Relaxed structures: Im-3m Mo(100) on F-43m AlSb(100)

4 cells of Mo(100) on 2 of AlSb(100), with [010] along [001]; the film is strained by −2.1% and −2.1% in the plane and +1.5% along its normal. The learned potential PET-MAD placed the film on the substrate, for up to three pairs of terminations. DFT then relaxed up to 6 Å on each side of the interface, with the rest of the substrate held and the rest of the film rigid, and the same atoms of each slab alone.

The interface (Al16Mo32Sb16), relaxed in r2SCAN+rVV10:
64
Lattice="4.3594 4.3594 0 -4.3594 4.3594 0 0 0 50.4" pbc="T T F"
Sb 2.084 4.363 7.321
Al 2.192 2.814 9.335
Al 2.196 5.917 9.329
Sb 0.013 2.181 10.731
Sb 0.017 6.556 10.724
Al -4.339 4.366 12.287
Al -0.022 4.369 12.276
Sb -2.18 4.359 13.816
Sb 2.18 4.359 13.816
Al -2.18 2.18 15.357
Al 2.18 2.18 15.357
Sb 0 2.18 16.898
Sb 0 6.539 16.898
Al 0 0 18.439
Al 0 4.359 18.439
Sb -2.18 4.359 19.981
Sb 2.18 4.359 19.981
Al -2.18 2.18 21.522
Al 2.18 2.18 21.522
Sb 0 2.18 23.063
Sb 0 6.539 23.063
Al 0 0 24.605
Al 0 4.359 24.605
Sb -2.18 4.359 26.146
Sb 2.18 4.359 26.146
Al 1.287 6.558 27.466
Al -1.436 6.547 27.625
Sb 0.247 1.77 28.531
Sb -0.346 4.652 30.049
Sb 1.79 6.784 30.152
Al 2.011 2.477 30.443
Al 3.981 4.44 30.446
Mo -0.312 2.418 31.846
Mo -2.475 4.576 31.991
Mo 1.808 4.638 31.96
Mo -0.3 6.758 32.069
Mo 1.839 2.427 33.471
Mo -0.34 4.598 33.497
Mo 4.028 4.624 33.468
Mo 1.857 6.797 33.507
Mo -0.339 2.433 35.114
Mo -2.52 4.617 35.131
Mo 1.843 4.612 35.117
Mo -0.345 6.8 35.146
Mo 1.837 2.438 36.654
Mo -0.342 4.617 36.655
Mo 4.017 4.616 36.652
Mo 1.837 6.796 36.656
Mo -0.344 2.437 38.307
Mo -2.523 4.617 38.307
Mo 1.836 4.617 38.307
Mo -0.344 6.797 38.307
Mo 1.837 2.438 39.871
Mo -0.343 4.617 39.871
Mo 4.016 4.617 39.871
Mo 1.837 6.797 39.871
Mo -0.34 2.436 41.549
Mo -2.52 4.616 41.549
Mo 1.839 4.616 41.549
Mo -0.34 6.796 41.549
Mo 1.847 2.438 42.958
Mo -0.333 4.618 42.958
Mo 4.026 4.618 42.958
Mo 1.847 6.798 42.958

The strained slab of Im-3m Mo(100) alone (Mo32), relaxed in r2SCAN+rVV10:
32
Lattice="4.3594 4.3594 0 -4.3594 4.3594 0 0 0 24" pbc="T T F"
Mo -0.583 2.799 6.512
Mo -2.76 4.557 6.512
Mo 1.601 4.556 6.512
Mo -0.582 7.158 6.512
Mo 1.598 2.578 7.997
Mo -0.581 4.777 7.997
Mo 3.778 4.776 7.998
Mo 1.599 6.937 7.997
Mo -0.582 2.59 9.627
Mo -2.762 4.765 9.627
Mo 1.598 4.765 9.627
Mo -0.582 6.949 9.627
Mo 1.597 2.587 11.179
Mo -0.582 4.767 11.179
Mo 3.777 4.767 11.18
Mo 1.598 6.947 11.179
Mo -0.583 2.587 12.82
Mo -2.762 4.767 12.82
Mo 1.597 4.767 12.82
Mo -0.583 6.947 12.82
Mo 1.597 2.588 14.384
Mo -0.582 4.768 14.384
Mo 3.777 4.768 14.384
Mo 1.598 6.947 14.384
Mo -0.579 2.586 16.062
Mo -2.759 4.766 16.062
Mo 1.6 4.766 16.062
Mo -0.579 6.946 16.062
Mo 1.608 2.588 17.471
Mo -0.572 4.768 17.471
Mo 3.787 4.768 17.471
Mo 1.608 6.948 17.471

The interface (Al16Mo32Sb16), relaxed in r2SCAN+rVV10:
64
Lattice="4.3594 4.3594 0 -4.3594 4.3594 0 0 0 48" pbc="T T F"
Sb -1.899 4.371 6.82
Sb 1.915 4.372 6.814
Al 0.007 0.039 7.553
Al -2.176 2.189 8.401
Al -2.163 6.553 8.4
Sb 0.01 2.143 9.992
Sb 0.01 6.577 9.998
Al 0 0 11.53
Al 0 4.359 11.53
Sb -2.18 4.359 13.072
Sb 2.18 4.359 13.072
Al -2.18 2.18 14.613
Al 2.18 2.18 14.613
Sb 0 2.18 16.154
Sb 0 6.539 16.154
Al 0 0 17.696
Al 0 4.359 17.696
Sb -2.18 4.359 19.237
Sb 2.18 4.359 19.237
Al -2.18 2.18 20.778
Al 2.18 2.18 20.778
Sb 0 2.18 22.32
Sb 0 6.539 22.32
Al 0 0 23.861
Al 0 4.359 23.861
Sb -2.18 4.39 25.332
Sb 2.179 4.272 25.464
Al -2.181 2.235 26.79
Al -2.181 6.389 27.028
Sb -0.069 2.254 28.403
Sb 0.067 6.614 28.403
Al 2.177 4.412 28.787
Mo -2.182 6.535 30.135
Mo 0.027 0.051 30.223
Mo -2.182 2.276 30.23
Mo -0.032 4.411 30.222
Mo 0.001 2.234 31.741
Mo -2.182 4.415 31.72
Mo 2.177 4.409 31.696
Mo -0.006 6.593 31.741
Mo 2.177 2.233 33.339
Mo -0.003 0.053 33.353
Mo -2.183 2.231 33.352
Mo -0.002 4.412 33.353
Mo -0.004 2.233 34.886
Mo -2.183 4.413 34.891
Mo 2.177 4.412 34.886
Mo -0.002 6.592 34.886
Mo -0.003 0.052 36.536
Mo -2.183 2.232 36.536
Mo 2.177 2.232 36.536
Mo -0.003 4.412 36.536
Mo -0.002 2.233 38.101
Mo -2.182 4.412 38.101
Mo 2.177 4.412 38.101
Mo -0.002 6.592 38.101
Mo 0.001 0.051 39.778
Mo -2.179 2.231 39.778
Mo 2.18 2.231 39.778
Mo 0.001 4.411 39.778
Mo 0.008 2.233 41.188
Mo -2.172 4.413 41.188
Mo 2.188 4.413 41.188
Mo 0.008 6.593 41.188
